Relaxed structures: Cmcm ZrTe5(010) on Fddd TiSi2(001)

2 cells of ZrTe5(010) on 6 of TiSi2(001), with [100] along [3-10]; the film is strained by +4.3% and +2.8% in the plane and −1.9% along its normal. The learned potential PET-MAD placed the film on the substrate, for up to three pairs of terminations. DFT then relaxed up to 6 Å on each side of the interface, with the rest of the substrate held and the rest of the film rigid, and the same atoms of each slab alone.

The interface (72 Si, 40 Te, 36 Ti and 8 Zr atoms), relaxed in r2SCAN+rVV10:
156
Lattice="-0.0416 8.2623 0 -14.2694 0 0 0 0 38.4" pbc="T T F"
Si -11.888 1.488 6.803
Si -7.131 1.488 6.803
Si -2.375 1.488 6.803
Si -9.537 2.642 6.805
Si -4.78 2.642 6.805
Si -0.024 2.642 6.805
Ti -11.916 4.13 6.781
Ti -7.16 4.13 6.781
Ti -2.403 4.13 6.781
Si -14.287 5.619 6.803
Si -9.531 5.619 6.803
Si -4.774 5.619 6.803
Si -11.936 6.773 6.805
Si -7.179 6.773 6.805
Si -2.423 6.773 6.805
Ti -9.559 8.261 6.781
Ti -4.802 8.261 6.781
Ti -0.046 8.261 6.781
Ti -11.892 -0.001 8.884
Ti -7.136 -0.001 8.884
Ti -2.379 -0.001 8.884
Si -14.249 1.376 8.912
Si -9.492 1.376 8.912
Si -4.736 1.376 8.912
Si -11.935 2.752 8.911
Si -7.179 2.752 8.911
Si -2.422 2.752 8.911
Ti -9.535 4.131 8.884
Ti -4.778 4.131 8.884
Ti -0.022 4.131 8.884
Si -11.891 5.507 8.912
Si -7.135 5.507 8.912
Si -2.378 5.507 8.912
Si -9.578 6.883 8.911
Si -4.821 6.883 8.911
Si -0.065 6.883 8.911
Si -13.111 0.661 11.017
Si -8.355 0.661 11.017
Si -3.598 0.661 11.017
Ti -10.713 2.065 11.019
Ti -5.957 2.065 11.019
Ti -1.2 2.065 11.019
Si -13.075 3.47 11.016
Si -8.318 3.47 11.016
Si -3.562 3.47 11.016
Si -10.754 4.792 11.017
Si -5.997 4.792 11.017
Si -1.241 4.792 11.017
Ti -13.112 6.197 11.019
Ti -8.356 6.197 11.019
Ti -3.599 6.197 11.019
Si -10.717 7.601 11.016
Si -5.961 7.601 11.016
Si -1.204 7.601 11.016
Si -10.743 0.662 13.138
Si -5.975 0.665 13.131
Si -1.222 0.674 13.132
Ti -13.09 2.061 13.143
Ti -8.346 2.067 13.119
Ti -3.58 2.07 13.146
Si -10.704 3.471 13.124
Si -5.936 3.461 13.141
Si -13.143 4.797 13.132
Si -8.377 4.799 13.133
Si -3.617 4.785 13.132
Ti -10.738 6.198 13.134
Ti -5.969 6.191 13.128
Si -13.084 7.59 13.127
Si -8.343 7.599 13.118
Si -3.571 7.6 13.134
Si -1.167 3.466 13.157
Ti -1.221 6.197 13.151
Si -7.15 1.382 15.207
Si -9.582 2.748 15.245
Si -7.23 6.849 15.206
Ti -14.304 8.253 15.241
Ti -9.514 0.011 15.263
Si -2.389 1.336 15.26
Si -11.866 1.377 15.289
Si -14.267 2.74 15.291
Si -4.767 2.771 15.28
Ti -11.91 4.149 15.251
Ti -7.181 4.12 15.278
Ti -2.386 4.125 15.286
Si -14.224 5.546 15.289
Si -9.561 5.502 15.262
Si -4.741 5.49 15.275
Si -11.937 6.916 15.282
Si -2.458 6.87 15.289
Ti -4.809 8.253 15.276
Si -1.947 2.623 17.242
Si -5.12 1.455 17.267
Si -7.27 2.631 17.346
Si -7.307 5.589 17.321
Si -1.925 5.592 17.31
Si -5.2 6.793 17.274
Ti -7.348 8.252 17.34
Si -14.12 1.358 17.409
Si -9.546 1.519 17.351
Si -11.899 2.699 17.364
Si -11.873 5.635 17.372
Si -9.627 6.762 17.365
Si -14.16 6.912 17.444
Ti -2.339 8.256 17.446
Ti -14.11 4.118 17.549
Ti -9.572 4.134 17.452
Ti -4.926 4.134 17.454
Ti -11.873 0.064 17.607
Te -3.539 2.004 19.242
Te -3.602 6.209 19.189
Te -6.703 3.905 19.764
Te -6.721 8.043 19.917
Te -0.337 3.835 20.233
Te -12.293 1.37 20.578
Te -12.333 5.847 20.698
Te -10.157 7.77 21.402
Te -9.834 3.664 21.52
Te -1.214 7.819 21.516
Zr -5.42 1.763 21.621
Zr -5.52 5.931 21.576
Te -2.855 5.524 22.579
Te -2.676 1.621 22.69
Te -8.271 5.784 22.746
Te -8.142 1.739 22.81
Zr -12.559 3.669 22.762
Zr -12.726 7.816 22.919
Te -5.215 3.832 23.548
Te -5.741 7.917 23.562
Te -14.037 1.616 24.521
Te -11.293 1.621 24.531
Te -14.057 5.747 24.521
Te -11.314 5.752 24.531
Te -6.901 1.609 26.564
Te -4.158 1.616 26.561
Te -6.922 5.74 26.564
Te -4.179 5.748 26.561
Te -12.75 3.692 27.958
Te -12.771 7.823 27.958
Zr -5.54 3.677 28.236
Zr -5.561 7.809 28.236
Te -9.984 1.617 28.615
Te -1.045 1.635 28.615
Te -10.005 5.748 28.615
Te -1.066 5.766 28.615
Te -8.202 3.693 29.712
Te -2.849 3.691 29.714
Te -8.223 7.824 29.712
Te -2.87 7.822 29.714
Zr -12.662 1.627 30.116
Zr -12.683 5.758 30.116
Te -5.61 1.609 30.399
Te -5.631 5.74 30.399
Te -14.037 3.688 31.805
Te -11.3 3.694 31.795
Te -14.057 7.82 31.805
Te -11.32 7.826 31.795

The strained slab of Cmcm ZrTe5(010) alone (40 Te and 8 Zr atoms), relaxed in r2SCAN+rVV10:
48
Lattice="-0.0416 8.2623 0 -14.2694 0 0 0 0 25.6" pbc="T T F"
Te -6.867 3.671 6.513
Te -4.132 3.681 6.531
Te -6.888 7.803 6.512
Te -4.153 7.812 6.53
Te -12.723 1.606 7.938
Te -12.745 5.736 7.938
Zr -5.5 1.61 8.192
Zr -5.52 5.742 8.192
Te -9.99 3.671 8.601
Te -1.012 3.683 8.618
Te -10.014 7.802 8.598
Te -1.035 7.815 8.619
Te -8.143 1.618 9.688
Te -2.844 1.606 9.715
Te -2.865 5.736 9.716
Te -8.163 5.753 9.689
Zr -12.647 3.672 10.114
Zr -12.668 7.803 10.114
Te -5.594 3.674 10.361
Te -5.615 7.805 10.361
Te -14.008 1.604 11.776
Te -11.265 1.608 11.786
Te -14.029 5.735 11.776
Te -11.286 5.74 11.786
Te -6.873 1.597 13.819
Te -4.13 1.604 13.816
Te -6.894 5.728 13.819
Te -4.151 5.735 13.816
Te -12.722 3.68 15.213
Te -12.743 7.811 15.213
Zr -5.512 3.665 15.491
Zr -5.532 7.796 15.491
Te -9.956 1.604 15.87
Te -1.016 1.623 15.87
Te -9.977 5.735 15.87
Te -1.037 5.754 15.87
Te -8.174 3.681 16.967
Te -2.821 3.678 16.969
Te -8.195 7.812 16.967
Te -2.842 7.809 16.969
Zr -12.634 1.614 17.371
Zr -12.655 5.745 17.371
Te -5.582 1.596 17.654
Te -5.603 5.728 17.654
Te -11.271 3.682 19.05
Te -11.292 7.813 19.05
Te -14.008 3.676 19.06
Te -14.029 7.807 19.06
